Relaxed structures from a DFT study of the reaction IrCl* → Ir* + Cl* on Ir(111) precovered with 7.8 CO per nm²

They can include metastable forms and reference structures, such as a clean host or a free molecule. Learned potentials proposed many of the starting structures, and made any amorphous part.

A slab (C8Ir96O8), relaxed in rev-vdW-DF2 with the first 64 atoms held:
112
Lattice="10.9144 0 0 -5.4572 9.4522 0 0 0 27.5" pbc="T T F"
Ir 1.364 0.788 6
Ir 4.093 0.788 6
Ir 6.822 0.788 6
Ir 9.55 0.788 6
Ir 0 3.151 6
Ir 2.729 3.151 6
Ir 5.457 3.151 6
Ir 8.186 3.151 6
Ir -1.364 5.514 6
Ir 1.364 5.514 6
Ir 4.093 5.514 6
Ir 6.822 5.514 6
Ir -2.729 7.877 6
Ir 0 7.877 6
Ir 2.729 7.877 6
Ir 5.457 7.877 6
Ir 0 0 8.228
Ir 2.729 0 8.228
Ir 5.457 0 8.228
Ir 8.186 0 8.228
Ir -1.364 2.363 8.228
Ir 1.364 2.363 8.228
Ir 4.093 2.363 8.228
Ir 6.822 2.363 8.228
Ir -2.729 4.726 8.228
Ir 0 4.726 8.228
Ir 2.729 4.726 8.228
Ir 5.457 4.726 8.228
Ir -4.093 7.089 8.228
Ir -1.364 7.089 8.228
Ir 1.364 7.089 8.228
Ir 4.093 7.089 8.228
Ir 0 1.575 10.456
Ir 2.729 1.575 10.456
Ir 5.457 1.575 10.456
Ir 8.186 1.575 10.456
Ir -1.364 3.938 10.456
Ir 1.364 3.938 10.456
Ir 4.093 3.938 10.456
Ir 6.822 3.938 10.456
Ir -2.729 6.301 10.456
Ir 0 6.301 10.456
Ir 2.729 6.301 10.456
Ir 5.457 6.301 10.456
Ir -4.093 8.665 10.456
Ir -1.364 8.665 10.456
Ir 1.364 8.665 10.456
Ir 4.093 8.665 10.456
Ir 1.364 0.788 12.684
Ir 4.093 0.788 12.684
Ir 6.822 0.788 12.684
Ir 9.55 0.788 12.684
Ir 0 3.151 12.684
Ir 2.729 3.151 12.684
Ir 5.457 3.151 12.684
Ir 8.186 3.151 12.684
Ir -1.364 5.514 12.684
Ir 1.364 5.514 12.684
Ir 4.093 5.514 12.684
Ir 6.822 5.514 12.684
Ir -2.729 7.877 12.684
Ir 0 7.877 12.684
Ir 2.729 7.877 12.684
Ir 5.457 7.877 12.684
Ir 0.017 0.023 14.892
Ir 2.744 0.003 14.92
Ir 5.445 0.002 14.884
Ir 8.192 0.024 14.881
Ir 4.08 2.368 14.912
Ir 6.831 2.363 14.89
Ir -2.718 4.726 14.904
Ir -0.01 4.705 14.91
Ir 2.731 4.693 14.911
Ir 5.465 4.712 14.885
Ir -4.076 7.1 14.887
Ir -1.376 7.077 14.917
Ir 1.352 7.074 14.879
Ir 4.092 7.087 14.874
Ir -1.355 2.362 14.952
Ir 1.365 2.373 14.956
Ir 5.476 1.566 17.034
Ir 6.824 3.934 17.033
Ir 0.04 6.305 17.043
Ir 2.75 6.333 17.044
Ir 5.434 6.327 17.033
Ir -4.106 8.649 17.047
Ir 1.402 8.628 17.03
Ir 4.097 8.623 17.039
Ir 0.003 1.52 17.274
Ir 8.142 1.533 17.285
Ir 2.767 1.553 17.263
Ir -1.384 3.955 17.259
Ir 1.383 3.981 17.271
Ir 4.159 3.964 17.285
Ir -2.778 6.318 17.273
Ir -1.297 8.641 17.284
C -0.051 1.257 19.105
C 7.8 1.363 19.098
C 2.888 1.522 19.106
C -1.5 3.98 19.104
C 4.508 4.117 19.097
C 1.441 4.253 19.1
C -3.144 6.425 19.086
C -0.945 8.507 19.096
O -0.095 1.085 20.247
O 7.568 1.25 20.224
O 4.757 4.221 20.221
O 1.492 4.427 20.242
O -3.393 6.514 20.211
O -0.704 8.405 20.222
O 2.972 1.513 20.259
O -1.585 3.978 20.256
